Relaxed structures from a DFT study of interstitial H near the interface of Al2O3 on 4H-SiC(0001)

They can include metastable forms and reference structures, such as a clean host or a free molecule. Learned potentials proposed many of the starting structures, and made any amorphous part.

A periodic cell (Al50C75H5O81Si75, net moment 1 μB), relaxed in r2SCAN:
286
Lattice="11.0974 0 0 -0.4268 11.0892 0 0.2194 0.2714 24.2736" pbc="T T T"
C 8.165 0.783 0.118
C 10.316 3.066 0.219
C 7.303 3.735 0.203
C 4.269 4.429 0.168
C 6.468 6.645 0.215
C 0.418 8.194 0.203
C 5.567 9.618 0.172
C 0.042 0.081 0.279
C 5.164 1.51 0.31
C 3.414 7.514 0.271
C 8.66 8.899 0.262
C 2.57 10.471 0.262
C 2.201 2.327 0.364
C 1.278 5.221 0.363
C 9.447 5.968 0.422
Si 6.473 0.253 0.797
Si 8.596 2.509 0.783
Si 5.6 3.263 0.836
Si 4.728 6.18 0.76
Si 6.874 8.389 0.784
Si 0.451 1.831 0.881
Si 7.718 5.438 0.892
Si 1.691 7.007 0.859
Si 3.911 9.204 0.899
Si 0.863 9.881 0.874
Si 8.986 10.669 0.853
Si 3.482 1.063 0.973
Si 2.632 4.045 0.994
Si 10.693 4.727 1.044
Si 9.901 7.686 0.988
C 6.461 0.299 2.719
C 8.593 2.523 2.718
C 5.594 3.273 2.744
C 4.725 6.23 2.701
C 6.896 8.441 2.708
C 3.465 1.06 2.819
C 0.485 1.805 2.775
C 2.609 4.027 2.841
C 7.723 5.473 2.781
C 1.742 6.969 2.769
C 9.874 7.707 2.841
C 3.88 9.21 2.774
C 0.906 9.927 2.767
C 9.017 10.669 2.751
C 10.71 4.743 2.877
Si 1.75 0.56 3.416
Si 9.863 1.306 3.39
Si 6.887 2.032 3.359
Si 3.907 2.792 3.43
Si 8.989 4.238 3.427
Si 6.011 5.001 3.383
Si 3.04 5.763 3.414
Si 8.152 7.207 3.403
Si 5.178 7.953 3.357
Si 2.18 8.695 3.411
Si 10.293 9.443 3.417
Si 7.31 10.165 3.373
Si 4.339 10.915 3.412
Si 0.903 3.514 3.458
Si 0.054 6.48 3.46
C 1.758 0.568 5.305
C 9.869 1.315 5.289
C 6.881 2.047 5.266
C 3.898 2.792 5.311
C 0.909 3.523 5.332
C 9.004 4.261 5.312
C 6.015 5.015 5.281
C 3.04 5.758 5.306
C 0.056 6.486 5.335
C 8.156 7.227 5.294
C 5.173 7.967 5.268
C 2.186 8.703 5.305
C 10.299 9.453 5.305
C 7.31 10.178 5.273
C 4.325 10.923 5.298
Si 6.46 0.324 5.911
Si 3.467 1.064 5.93
Si 0.478 1.798 5.941
Si 8.58 2.538 5.924
Si 5.61 3.289 5.915
Si 2.617 4.029 5.938
Si 10.717 4.758 5.947
Si 7.726 5.506 5.92
Si 4.746 6.252 5.925
Si 9.865 7.727 5.932
Si 6.876 8.461 5.917
Si 3.896 9.199 5.931
Si 0.908 9.935 5.941
Si 9.013 10.682 5.922
Si 1.763 6.983 5.954
C 6.457 0.33 7.79
C 3.471 1.073 7.81
C 0.488 1.801 7.822
C 8.583 2.546 7.807
C 5.618 3.302 7.796
C 2.62 4.034 7.816
C 10.724 4.763 7.826
C 7.741 5.52 7.795
C 4.749 6.261 7.81
C 1.767 6.983 7.838
C 9.871 7.735 7.807
C 6.877 8.469 7.801
C 3.894 9.212 7.827
C 0.916 9.933 7.824
C 9.016 10.688 7.807
Si 8.148 0.823 8.447
Si 5.186 1.573 8.424
Si 10.292 3.031 8.445
Si 7.324 3.811 8.444
Si 4.331 4.534 8.437
Si 9.444 6.017 8.45
Si 8.581 8.965 8.447
Si 2.199 2.311 8.453
Si 1.336 5.257 8.469
Si 6.46 6.745 8.452
Si 3.471 7.492 8.48
Si 0.477 8.211 8.47
Si 5.605 9.705 8.466
Si 2.611 10.45 8.482
Si 10.731 11.161 8.457
C 8.135 0.825 10.337
C 5.195 1.597 10.284
C 2.208 2.327 10.349
C 10.288 3.02 10.321
C 7.345 3.839 10.339
C 4.337 4.535 10.318
C 9.462 6.032 10.317
C 6.468 6.745 10.326
C 8.578 8.973 10.319
C 10.74 11.148 10.342
C 1.339 5.246 10.368
C 3.466 7.504 10.384
C 0.483 8.198 10.361
C 5.607 9.715 10.357
C 2.609 10.477 10.391
Si 0.496 1.797 10.921
Si 8.571 2.544 10.909
Si 5.649 3.319 10.892
Si 9.007 10.689 10.928
Si 6.425 0.352 11.009
Si 3.511 1.133 10.978
Si 2.643 4.044 10.957
Si 10.702 4.758 10.954
Si 7.785 5.577 11.03
Si 4.774 6.261 10.958
Si 1.76 6.96 10.99
Si 9.855 7.748 10.977
Si 6.876 8.462 11
Si 3.911 9.243 11.004
Si 0.913 9.903 11.017
H 0.544 1.754 12.393
H 4.763 6.219 12.444
O 5.688 3.308 12.538
O 10.588 4.693 12.536
O 6.221 0.464 12.638
O 3.686 1.307 12.628
O 8.453 2.498 12.558
O 2.814 4.064 12.625
O 7.958 5.753 12.65
O 1.798 6.882 12.644
O 9.706 7.899 12.623
O 6.884 8.317 12.592
O 3.885 9.422 12.617
O 9.065 10.749 12.557
O 0.849 9.649 12.657
Al 4.186 3.002 13.541
Al 8.052 7.424 13.568
Al 4.295 10.92 13.56
Al 9.412 4.09 13.696
Al 10.114 9.372 13.748
Al 9.592 0.994 13.814
Al 6.981 2.411 13.781
Al 1.831 8.353 13.822
Al 2.527 5.363 13.976
O 10.345 2.584 14.13
O 10.469 11.028 14.463
O 8.003 1.019 14.644
O 7.823 3.797 14.595
O 8.608 8.912 14.627
O 5.415 2.279 14.695
O 3.941 4.427 14.726
O 2.561 9.848 14.679
H 3.906 0.701 14.775
O 2.779 6.994 14.781
O 0.302 8.536 14.833
Al 1.1 11 14.906
O 1.918 1.612 14.957
O 1.253 4.497 14.997
Al 0.671 2.767 15.119
O 9.795 5.24 15.065
O 5.222 10.331 15.139
O 7.608 6.794 15.249
Al 7.964 5.126 15.754
Al 6.701 11.133 15.788
Al 0.141 5.455 16.025
Al 4.701 1.296 16.056
Al 3.816 9.548 16.059
Al 8.116 8.352 16.239
Al 4.474 4.328 16.402
Al 2.854 7.095 16.539
O 0.575 10.564 16.635
O 10.879 2.322 16.66
Al 0.356 8.53 16.675
O 6.258 4.353 16.772
O 0.989 6.807 16.75
O 4.542 7.925 16.794
O 6.351 1.287 16.888
O 7.39 9.983 16.932
O 2.319 8.788 16.961
O 4.048 2.702 17.058
O 3.51 11.024 17.085
O 9.668 8.371 17.187
O 8.912 5.048 17.335
O 3.281 5.464 17.283
Al 0.221 0.858 17.531
Al 6.803 2.857 17.655
O 0.346 4.611 17.651
O 7.279 7.407 17.727
Al 10.002 3.523 17.777
Al 1.94 10.393 17.862
O 8.489 2.574 18.085
Al 5.614 7.731 18.187
O 1.824 1.064 18.341
Al 1.877 5.127 18.395
Al 8.661 6.473 18.36
Al 3.279 2.064 18.501
O 0.543 9.015 18.647
O 9.661 11.179 18.569
Al 7.086 10.273 18.693
O 5.514 9.429 18.886
Al 9.873 9.054 18.998
O 2.387 3.505 19.18
O 10.58 2.608 19.281
O 6.148 3.413 19.344
Al 9.13 1.426 19.399
O 2.636 9.999 19.42
O 4.572 1.171 19.48
O 5.353 6.41 19.496
O 9.812 7.223 19.459
O 7.342 0.77 19.576
O 8.163 9.277 19.636
Al 4.276 10.456 19.623
O 1.684 6.389 19.679
O 8.131 5.488 19.766
Al 1.762 8.374 19.823
Al 6.475 5.067 19.907
Al 1.01 2.802 20.078
Al 5.909 2.007 20.437
O 3.369 8.087 20.589
Al 9.418 6.253 20.929
O 1.506 1.335 21.028
Al 4.428 6.852 21.016
O 10.197 9.663 20.979
O 9.599 1.114 21.208
O 0.702 4.137 21.19
Al 1.508 5.779 21.411
Al 8.498 9.158 21.419
O 4.504 10.304 21.407
O 1.358 9.029 21.529
Al 10.72 11.328 21.479
O 4.428 2.536 21.612
O 3.423 5.451 21.601
O 8.281 7.367 21.739
O 7.193 2.312 21.794
O 6.436 5.114 21.768
O 11.012 6.797 21.751
O 5.713 7.846 21.839
O 9.249 4.654 22.016
Al 3.021 9.316 21.994
O 7.253 10.327 21.989
Al 2.982 1.429 22.094
Al 8.24 0.914 22.372
Al 7.65 3.93 22.501
Al -0.024 8.49 22.511
Al 5.724 9.568 22.471
Al 3.947 4.046 22.601
Al 6.865 6.753 22.555
Al 10.849 4.173 22.716
O 2.749 10.951 23.022
O 0.385 0.369 23.14
O 3.534 8.075 23.131
O 9.355 9.138 23.131
O 2.603 2.801 23.17
O 1.235 5.234 23.22
H 5.357 1.774 23.489
H 9.722 6.286 23.608

A periodic cell (Al50C75H5O81Si75, net moment 1 μB), relaxed in r2SCAN:
286
Lattice="11.0974 0 0 -0.4268 11.0892 0 0.2194 0.2714 24.2736" pbc="T T T"
C 8.173 0.771 0.124
C 10.319 3.052 0.198
C 7.309 3.724 0.213
C 4.279 4.422 0.167
C 6.484 6.633 0.232
C 0.431 8.186 0.217
C 5.583 9.6 0.201
C 0.051 0.034 0.285
C 5.171 1.488 0.308
C 2.227 2.3 0.321
C 3.423 7.488 0.268
C 8.664 8.881 0.269
C 2.583 10.431 0.335
C 1.287 5.205 0.365
C 9.456 5.953 0.427
Si 6.479 0.24 0.802
Si 0.467 1.804 0.821
Si 8.601 2.495 0.78
Si 5.599 3.245 0.827
Si 4.734 6.165 0.756
Si 6.884 8.374 0.805
Si 7.727 5.424 0.9
Si 1.697 6.989 0.854
Si 3.914 9.177 0.912
Si 0.876 9.863 0.91
Si 8.992 10.652 0.858
Si 3.486 1.038 0.97
Si 2.636 4.019 0.971
Si 10.701 4.71 1.038
Si 9.911 7.673 0.988
C 6.464 0.271 2.727
C 0.492 1.767 2.742
C 8.598 2.495 2.72
C 5.599 3.243 2.743
C 4.732 6.2 2.705
C 6.901 8.41 2.726
C 3.471 1.034 2.824
C 2.615 3.993 2.828
C 7.73 5.445 2.79
C 1.747 6.938 2.771
C 9.878 7.677 2.846
C 3.889 9.171 2.789
C 0.906 9.893 2.798
C 9.014 10.636 2.76
C 10.715 4.71 2.873
Si 1.755 0.531 3.407
Si 9.87 1.274 3.375
Si 6.889 2.003 3.355
Si 3.91 2.761 3.422
Si 0.909 3.477 3.436
Si 8.995 4.207 3.422
Si 6.014 4.969 3.378
Si 3.043 5.728 3.401
Si 8.158 7.177 3.406
Si 5.181 7.919 3.362
Si 2.184 8.661 3.413
Si 10.293 9.412 3.421
Si 7.309 10.136 3.377
Si 4.338 10.884 3.407
Si 0.059 6.449 3.452
C 1.759 0.533 5.305
C 9.874 1.276 5.286
C 6.883 2.006 5.272
C 3.903 2.755 5.312
C 0.913 3.482 5.323
C 9.009 4.221 5.314
C 6.021 4.973 5.285
C 3.044 5.716 5.304
C 0.058 6.446 5.334
C 8.159 7.187 5.302
C 5.177 7.923 5.276
C 2.188 8.66 5.31
C 10.296 9.413 5.311
C 7.308 10.139 5.283
C 4.324 10.883 5.301
Si 6.457 0.282 5.908
Si 3.469 1.026 5.92
Si 0.482 1.759 5.929
Si 8.584 2.497 5.913
Si 5.614 3.246 5.91
Si 2.621 3.986 5.927
Si 10.723 4.716 5.936
Si 7.731 5.463 5.915
Si 4.752 6.205 5.917
Si 1.765 6.939 5.941
Si 9.868 7.685 5.925
Si 6.878 8.418 5.916
Si 3.899 9.155 5.919
Si 0.909 9.894 5.927
Si 9.012 10.641 5.913
C 6.447 0.28 7.8
C 3.468 1.029 7.812
C 0.487 1.76 7.821
C 8.582 2.499 7.807
C 5.618 3.252 7.805
C 2.622 3.985 7.821
C 10.726 4.717 7.826
C 7.744 5.471 7.8
C 4.755 6.207 7.814
C 1.765 6.933 7.832
C 9.872 7.69 7.808
C 6.876 8.419 7.81
C 3.894 9.159 7.821
C 0.914 9.889 7.818
C 9.011 10.642 7.803
Si 8.143 0.772 8.428
Si 5.179 1.524 8.424
Si 2.198 2.262 8.447
Si 10.29 2.986 8.433
Si 7.326 3.761 8.434
Si 4.334 4.481 8.429
Si 9.449 5.971 8.44
Si 6.468 6.69 8.45
Si 8.583 8.914 8.435
Si 2.615 10.398 8.45
Si 10.727 11.117 8.431
Si 1.34 5.207 8.456
Si 3.471 7.433 8.451
Si 0.48 8.163 8.452
Si 5.601 9.646 8.457
C 8.116 0.766 10.324
C 5.176 1.543 10.308
C 10.276 2.976 10.322
C 7.343 3.784 10.346
C 4.341 4.476 10.331
C 9.47 5.99 10.317
C 6.478 6.683 10.344
C 8.576 8.921 10.318
C 10.728 11.106 10.321
C 2.202 2.273 10.373
C 1.345 5.192 10.37
C 3.462 7.428 10.355
C 0.488 8.154 10.357
C 5.588 9.639 10.371
C 2.614 10.413 10.36
Si 0.474 1.75 10.9
Si 8.556 2.483 10.883
Si 5.648 3.263 10.881
Si 10.705 4.717 10.94
Si 4.774 6.208 10.941
Si 8.991 10.642 10.892
Si 6.403 0.282 10.98
Si 3.485 1.054 10.974
Si 2.644 3.996 10.952
Si 7.803 5.52 11.023
Si 1.757 6.91 10.966
Si 9.861 7.712 10.969
Si 6.877 8.404 10.996
Si 3.878 9.149 10.952
Si 0.909 9.877 10.956
H 0.49 1.696 12.378
H 4.741 6.178 12.435
O 8.413 2.405 12.542
O 10.623 4.68 12.528
O 9.039 10.723 12.531
O 6.15 0.342 12.609
O 5.704 3.262 12.566
O 1.837 6.875 12.639
O 9.738 7.896 12.631
O 6.902 8.248 12.595
O 3.739 9.227 12.614
O 0.891 9.702 12.609
O 3.587 1.126 12.664
O 2.842 4.057 12.654
O 8.045 5.654 12.668
Al 4.231 10.812 13.47
Al 4.233 3.227 13.576
Al 9.333 4.208 13.636
Al 8.096 7.411 13.577
Al 9.516 1.077 13.718
Al 2.061 8.529 13.652
Al 10.063 9.459 13.681
H 2.333 1.53 13.792
Al 6.944 2.386 13.764
Al 2.532 5.515 13.929
O 10.268 2.663 14.098
O 10.374 11.131 14.425
O 7.937 1.044 14.599
O 5.134 2.099 14.648
O 7.747 3.8 14.588
O 8.646 8.899 14.623
O 2.708 10.153 14.585
O 1.887 1.577 14.677
O 2.859 7.158 14.732
O 3.99 4.577 14.756
O 0.461 8.916 14.82
O 1.28 4.56 14.947
Al 0.944 10.806 14.899
Al 0.621 2.852 15.009
O 9.778 5.275 15.04
O 5.142 10.517 15.116
O 7.59 6.813 15.238
Al 7.915 5.148 15.76
Al 6.678 11.204 15.791
Al 0.142 5.525 15.983
Al 3.821 9.673 16.072
Al 8.112 8.394 16.243
Al 4.758 1.472 16.261
Al 4.462 4.486 16.469
Al 2.838 7.233 16.498
O 11.017 2.431 16.598
O 0.968 6.94 16.588
O 6.26 4.419 16.75
Al 0.352 8.645 16.688
O 0.567 10.774 16.662
O 4.524 8.062 16.829
O 2.295 8.95 16.838
O 6.415 1.436 16.87
O 7.349 10.032 16.899
O 3.448 11.207 16.955
O 4.026 2.855 17.137
O 9.677 8.467 17.16
O 8.911 5.109 17.309
O 3.25 5.606 17.28
O 0.364 4.749 17.631
Al 0.249 1.048 17.663
Al 6.88 2.978 17.709
Al 10.054 3.616 17.733
O 7.266 7.462 17.714
Al 1.941 10.531 17.845
O 8.567 2.65 18.047
Al 5.608 7.829 18.241
O 1.893 1.166 18.407
Al 1.887 5.217 18.446
Al 8.653 6.527 18.365
O 0.573 9.091 18.608
O 9.678 11.226 18.566
Al 3.321 2.186 18.652
Al 7.111 10.332 18.697
O 5.526 9.533 18.897
Al 9.895 9.125 19.021
O 10.682 2.587 19.142
O 2.375 3.62 19.228
O 6.211 3.52 19.33
O 2.725 10.025 19.299
O 4.711 1.244 19.399
Al 9.146 1.468 19.392
O 9.838 7.272 19.428
O 7.414 0.838 19.511
O 5.355 6.499 19.534
O 8.166 9.3 19.611
O 8.153 5.53 19.75
O 1.69 6.501 19.676
Al 4.305 10.536 19.733
Al 1.803 8.469 19.827
Al 6.487 5.168 19.958
Al 0.989 2.898 20.129
Al 5.908 2.153 20.474
O 3.401 8.188 20.594
Al 9.448 6.305 20.927
O 10.177 9.719 20.947
O 1.312 1.47 21.114
O 0.611 4.278 21.13
Al 4.409 6.94 21.099
O 9.582 1.205 21.197
Al 1.489 5.876 21.437
Al 8.498 9.177 21.415
Al 11.096 0.298 21.494
O 4.544 2.769 21.527
O 1.365 9.097 21.501
O 4.556 10.323 21.471
O 3.39 5.531 21.618
O 8.264 7.392 21.68
O 7.226 2.358 21.785
O 6.465 5.17 21.786
O 11.015 6.885 21.76
O 5.736 7.886 21.885
Al 2.991 1.361 21.992
O 9.237 4.71 22.019
O 7.276 10.367 21.978
Al 3.017 9.386 22.057
Al 8.242 0.954 22.381
Al 7.654 3.967 22.52
Al -0.01 8.591 22.54
Al 5.768 9.597 22.514
Al 3.952 4.093 22.585
Al 6.895 6.787 22.578
Al 10.831 4.215 22.715
O 2.691 2.76 23.126
O 3.508 8.044 23.112
O 9.324 9.068 23.127
O 2.728 10.928 23.09
O -0.122 11.178 23.143
O 1.226 5.231 23.209
H 5.344 1.753 23.487
H 9.728 6.289 23.614

A periodic cell (Al50C75H5O81Si75, charge -1), relaxed in r2SCAN:
286
Lattice="11.0974 0 0 -0.4268 11.0892 0 0.2194 0.2714 24.2736" pbc="T T T"
C 8.165 0.785 0.127
C 10.316 3.069 0.233
C 7.302 3.735 0.217
C 4.27 4.426 0.182
C 6.47 6.644 0.23
C 0.425 8.199 0.208
C 5.57 9.618 0.181
C 0.046 0.08 0.295
C 5.162 1.508 0.322
C 3.418 7.506 0.291
C 8.661 8.901 0.274
C 2.576 10.469 0.291
C 2.202 2.326 0.382
C 1.282 5.227 0.388
C 9.449 5.968 0.433
Si 6.472 0.255 0.808
Si 8.595 2.51 0.796
Si 5.596 3.261 0.849
Si 4.727 6.178 0.774
Si 6.876 8.39 0.797
Si 0.448 1.829 0.891
Si 7.719 5.439 0.906
Si 1.69 7.009 0.874
Si 3.911 9.2 0.911
Si 0.861 9.887 0.888
Si 8.988 10.672 0.86
Si 3.48 1.064 0.99
Si 2.627 4.045 1.009
Si 9.903 7.69 0.993
Si 10.695 4.731 1.061
C 6.46 0.29 2.73
C 8.592 2.515 2.731
C 4.727 6.218 2.715
C 6.897 8.431 2.719
C 3.465 1.052 2.834
C 0.485 1.796 2.786
C 5.594 3.263 2.756
C 7.724 5.465 2.793
C 1.743 6.962 2.783
C 9.875 7.7 2.848
C 3.883 9.199 2.785
C 0.907 9.919 2.782
C 9.017 10.662 2.761
C 2.611 4.018 2.856
C 10.711 4.735 2.891
Si 1.75 0.551 3.429
Si 9.862 1.297 3.403
Si 6.884 2.023 3.371
Si 3.906 2.783 3.446
Si 8.989 4.229 3.439
Si 6.011 4.99 3.397
Si 3.038 5.753 3.426
Si 8.154 7.197 3.413
Si 5.178 7.941 3.368
Si 2.179 8.686 3.422
Si 10.293 9.435 3.427
Si 7.31 10.156 3.384
Si 4.337 10.905 3.423
Si 0.904 3.505 3.471
Si 0.054 6.474 3.47
C 1.757 0.552 5.318
C 9.868 1.3 5.302
C 6.878 2.029 5.277
C 3.898 2.774 5.329
C 0.909 3.506 5.345
C 9.004 4.244 5.323
C 6.017 4.993 5.295
C 3.04 5.739 5.32
C 0.056 6.472 5.342
C 8.157 7.207 5.305
C 5.175 7.945 5.277
C 2.185 8.686 5.316
C 10.297 9.436 5.314
C 7.309 10.16 5.284
C 4.324 10.905 5.31
Si 6.459 0.306 5.922
Si 3.466 1.045 5.947
Si 8.575 2.522 5.933
Si 5.61 3.268 5.934
Si 7.726 5.484 5.937
Si 4.749 6.227 5.937
Si 9.866 7.709 5.943
Si 6.879 8.439 5.925
Si 3.898 9.177 5.935
Si 9.012 10.663 5.931
Si 0.479 1.779 5.954
Si 2.618 4.008 5.957
Si 10.718 4.743 5.954
Si 1.762 6.964 5.961
Si 0.907 9.916 5.952
C 6.455 0.308 7.802
C 3.466 1.046 7.83
C 0.484 1.78 7.835
C 8.571 2.527 7.813
C 5.613 3.273 7.819
C 2.619 4.004 7.84
C 10.722 4.747 7.826
C 7.738 5.491 7.817
C 4.752 6.226 7.823
C 1.763 6.957 7.843
C 9.87 7.713 7.818
C 6.88 8.44 7.808
C 3.898 9.178 7.825
C 0.912 9.91 7.836
C 9.014 10.665 7.812
Si 8.153 0.8 8.447
Si 5.18 1.544 8.448
Si 10.283 3.015 8.437
Si 2.192 2.279 8.482
Si 7.313 3.781 8.475
Si 4.332 4.499 8.462
Si 1.333 5.229 8.476
Si 9.443 5.993 8.46
Si 6.463 6.716 8.467
Si 3.472 7.453 8.47
Si 0.479 8.185 8.482
Si 8.584 8.94 8.453
Si 5.613 9.674 8.456
Si 2.617 10.411 8.476
Si 10.726 11.139 8.468
C 8.144 0.801 10.336
C 5.178 1.552 10.317
C 10.27 3.009 10.286
C 9.459 6.011 10.33
C 6.469 6.715 10.35
C 8.582 8.947 10.328
C 5.62 9.677 10.341
C 2.199 2.284 10.401
C 7.318 3.803 10.391
C 4.333 4.493 10.353
C 1.333 5.212 10.376
C 3.467 7.448 10.365
C 0.49 8.178 10.377
C 2.627 10.409 10.376
C 10.726 11.123 10.355
Si 8.574 2.525 10.907
Si 10.689 4.727 10.947
Si 9.002 10.662 10.941
Si 6.442 0.317 10.972
Si 3.485 1.043 11.002
Si 0.46 1.775 10.954
Si 5.616 3.267 10.968
Si 2.63 4.01 10.973
Si 7.784 5.551 11.049
Si 4.77 6.224 10.964
Si 1.76 6.925 10.988
Si 9.86 7.731 10.983
Si 6.882 8.437 11.003
Si 3.928 9.17 10.95
Si 0.928 9.908 11.017
H 1.643 0.61 12.249
H 0.184 1.966 12.377
O 10.572 4.649 12.531
H 4.744 6.199 12.454
O 6.315 0.383 12.617
O 8.475 2.467 12.575
O 5.593 3.188 12.629
O 2.779 4.024 12.645
O 9.724 7.901 12.635
O 6.913 8.317 12.604
O 3.97 9.257 12.573
O 9.062 10.726 12.576
O 3.797 1.091 12.67
O 7.982 5.731 12.676
O 1.844 6.826 12.653
O 0.9 9.52 12.66
Al 4.415 10.763 13.439
Al 8.106 7.447 13.563
Al 3.912 2.831 13.665
Al 9.37 4.087 13.684
Al 1.776 0.252 13.848
Al 9.632 1.04 13.762
Al 6.907 2.352 13.752
Al 1.866 8.35 13.798
Al 10.195 9.399 13.767
Al 2.567 5.404 13.945
O 10.344 2.627 14.207
O 10.688 11.149 14.292
O 2.697 10.13 14.47
O 8.02 1.025 14.637
O 2.207 1.911 14.563
O 7.748 3.769 14.599
O 5.186 1.964 14.678
O 8.681 8.956 14.656
O 3.928 4.397 14.759
O 2.856 7.06 14.766
O 0.343 8.487 14.802
O 1.263 4.587 14.98
Al 0.761 2.829 15.062
O 9.766 5.249 15.055
O 5.188 10.43 15.115
O 7.618 6.832 15.239
Al 7.952 5.144 15.722
Al 6.714 11.17 15.787
Al 0.137 5.537 15.99
Al 3.768 9.642 15.978
Al 8.129 8.37 16.243
Al 4.765 1.393 16.269
Al 4.443 4.405 16.436
Al 2.85 7.174 16.526
O 11.035 2.357 16.644
Al 0.345 8.632 16.617
O 0.422 10.514 16.722
O 6.229 4.383 16.764
O 1.015 6.87 16.751
O 4.517 8.024 16.83
O 2.297 8.899 16.777
O 6.412 1.358 16.922
O 7.376 10.004 16.923
O 3.446 11.135 16.951
O 4.042 2.778 17.141
O 9.664 8.346 17.198
O 8.872 5.05 17.317
O 3.276 5.54 17.296
Al 0.19 0.834 17.5
O 0.328 4.691 17.623
Al 6.855 2.95 17.682
Al 10.047 3.547 17.735
O 7.264 7.421 17.726
Al 1.891 10.45 17.766
O 8.53 2.608 18.047
Al 5.613 7.794 18.206
O 1.817 1.09 18.324
Al 1.849 5.205 18.39
Al 8.636 6.462 18.356
Al 3.235 2.112 18.564
O 9.585 11.266 18.563
O 0.557 8.959 18.674
Al 7.153 10.323 18.705
O 5.561 9.491 18.907
Al 9.901 8.971 19.003
O 2.348 3.562 19.189
O 10.57 2.692 19.288
O 2.687 9.972 19.266
Al 9.137 1.5 19.413
O 6.159 3.446 19.354
O 4.57 1.179 19.465
O 5.343 6.457 19.521
O 9.811 7.178 19.456
O 7.353 0.827 19.585
O 8.194 9.272 19.631
Al 4.283 10.457 19.649
O 1.706 6.427 19.707
O 8.111 5.491 19.772
Al 1.789 8.417 19.833
Al 6.453 5.106 19.939
Al 0.988 2.85 20.103
Al 5.917 2.022 20.435
O 3.388 8.148 20.614
Al 9.415 6.253 20.943
O 1.508 1.367 21.025
O 10.203 9.678 20.986
Al 4.418 6.891 21.054
O 9.611 1.157 21.219
O 0.689 4.175 21.213
Al 1.503 5.809 21.436
Al 8.508 9.171 21.427
O 4.499 10.336 21.427
Al 11.149 0.257 21.487
O 1.373 9.1 21.524
O 4.418 2.551 21.602
O 3.424 5.475 21.619
O 8.278 7.379 21.736
O 7.192 2.333 21.802
O 6.43 5.136 21.789
O 11.016 6.837 21.754
O 5.721 7.877 21.859
O 9.245 4.673 22.029
O 7.26 10.353 21.974
Al 2.975 1.443 22.116
Al 3.024 9.338 22.051
Al 8.251 0.938 22.384
Al 7.644 3.947 22.522
Al -0.012 8.529 22.517
Al 5.738 9.599 22.482
Al 3.942 4.06 22.617
Al 6.868 6.776 22.575
Al 10.846 4.195 22.746
O 2.758 10.968 23.041
O 0.397 0.36 23.143
O 3.52 8.053 23.139
O 9.353 9.147 23.136
O 2.603 2.814 23.181
O 1.228 5.253 23.236
H 5.354 1.771 23.501
H 9.726 6.289 23.62
